Relaxed crystal structures

Zr4CoPd4Sn4 (P-43m), relaxed in r2SCAN:
{"group": "P-43m", "cell": {"a": 6.398}, "sites": [["Co", "1a", 0, 0, 0], ["Pd", "1b", 0.5, 0.5, 0.5], ["Pd", "3d", 0.5, 0, 0], ["Zr", "4e", 0.2526, 0.2526, 0.2526], ["Sn", "4e", 0.7495, 0.7495, 0.7495]]}

Zr3Co2Pd2Sn3 (I-4m2), relaxed in r2SCAN:
{"group": "I-4m2", "cell": {"a": 4.466, "c": 19.137}, "sites": [["Co", "2a", 0, 0, 0], ["Co", "2b", 0, 0, 0.5], ["Pd", "4e", 0, 0, 0.3325], ["Zr", "4f", 0, 0.5, 0.082], ["Zr", "2d", 0, 0.5, 0.75], ["Sn", "4f", 0, 0.5, 0.9184], ["Sn", "2c", 0, 0.5, 0.25]]}

Ti4Co2Pd3Sn4 (P42/nmc), relaxed in r2SCAN:
{"group": "P4_2/nmc", "origin": 1, "cell": {"a": 4.341, "c": 24.681}, "sites": [["Pd", "2a", 0, 0, 0], ["Pd", "4c", 0, 0, 0.3749], ["Co", "4c", 0, 0, 0.2493], ["Ti", "4d", 0, 0.5, 0.0626], ["Ti", "4d", 0, 0.5, 0.3092], ["Sn", "4d", 0, 0.5, 0.1876], ["Sn", "4d", 0, 0.5, 0.4368]]}

ScCoPdSn (P4/nmm), relaxed in PBEsol:
{"group": "P4/nmm", "origin": 1, "cell": {"a": 4.388, "c": 6.541}, "sites": [["Co", "2a", 0, 0, 0], ["Pd", "2b", 0, 0, 0.5], ["Sc", "2c", 0, 0.5, 0.2353], ["Sn", "2c", 0, 0.5, 0.7683]]}

Ti4Fe2Pd3Sn4 (P42/nmc), relaxed in r2SCAN:
{"group": "P4_2/nmc", "origin": 1, "cell": {"a": 4.371, "c": 24.782}, "sites": [["Pd", "2a", 0, 0, 0], ["Pd", "4c", 0, 0, 0.3764], ["Fe", "4c", 0, 0, 0.2495], ["Ti", "4d", 0, 0.5, 0.0621], ["Ti", "4d", 0, 0.5, 0.31], ["Sn", "4d", 0, 0.5, 0.1868], ["Sn", "4d", 0, 0.5, 0.4376]]}

Ti4FeCoPd3Sn4 (P42mc), relaxed in r2SCAN:
{"group": "P4_2mc", "cell": {"a": 4.356, "c": 24.692}, "sites": [["Pd", "2c", 0, 0.5, 0], ["Pd", "2c", 0, 0.5, 0.3755], ["Pd", "2c", 0, 0.5, 0.6243], ["Fe", "2c", 0, 0.5, 0.2491], ["Co", "2c", 0, 0.5, 0.7504], ["Ti", "2a", 0, 0, 0.0625], ["Ti", "2b", 0.5, 0.5, 0.4377], ["Ti", "2a", 0, 0, 0.3087], ["Ti", "2b", 0.5, 0.5, 0.191], ["Sn", "2a", 0, 0, 0.1873], ["Sn", "2b", 0.5, 0.5, 0.3127], ["Sn", "2a", 0, 0, 0.4371], ["Sn", "2b", 0.5, 0.5, 0.0629]]}

Zr3Ti2Fe2Pd4Sn5 (P42/nmc), relaxed in r2SCAN:
{"group": "P4_2/nmc", "origin": 1, "cell": {"a": 4.456, "c": 31.474}, "sites": [["Zr", "2a", 0, 0, 0], ["Sn", "2b", 0, 0, 0.5], ["Pd", "4d", 0, 0.5, 0.0509], ["Zr", "4c", 0, 0, 0.3986], ["Sn", "4c", 0, 0, 0.1025], ["Pd", "4d", 0, 0.5, 0.3476], ["Ti", "4c", 0, 0, 0.203], ["Sn", "4c", 0, 0, 0.2984], ["Fe", "4d", 0, 0.5, 0.2496]]}

Zr3Ti2Fe2Pd4Sn5 (P42/nmc), relaxed in PBEsol:
{"group": "P4_2/nmc", "origin": 1, "cell": {"a": 4.38, "c": 31.343}, "sites": [["Zr", "2a", 0, 0, 0], ["Sn", "2b", 0, 0, 0.5], ["Pd", "4d", 0, 0.5, 0.0513], ["Zr", "4c", 0, 0, 0.3981], ["Sn", "4c", 0, 0, 0.1034], ["Pd", "4d", 0, 0.5, 0.3464], ["Ti", "4c", 0, 0, 0.2046], ["Sn", "4c", 0, 0, 0.2979], ["Fe", "4d", 0, 0.5, 0.2511]]}

HfTi3Fe2Pd3Sn4 (P42mc), relaxed in r2SCAN:
{"group": "P4_2mc", "cell": {"a": 4.402, "c": 24.916}, "sites": [["Pd", "2c", 0, 0.5, 0], ["Pd", "2c", 0, 0.5, 0.3777], ["Pd", "2c", 0, 0.5, 0.6279], ["Fe", "2c", 0, 0.5, 0.2525], ["Fe", "2c", 0, 0.5, 0.7535], ["Hf", "2a", 0, 0, 0.0641], ["Ti", "2b", 0.5, 0.5, 0.439], ["Ti", "2a", 0, 0, 0.3121], ["Ti", "2b", 0.5, 0.5, 0.1934], ["Sn", "2a", 0, 0, 0.191], ["Sn", "2b", 0.5, 0.5, 0.3155], ["Sn", "2a", 0, 0, 0.4376], ["Sn", "2b", 0.5, 0.5, 0.0646]]}
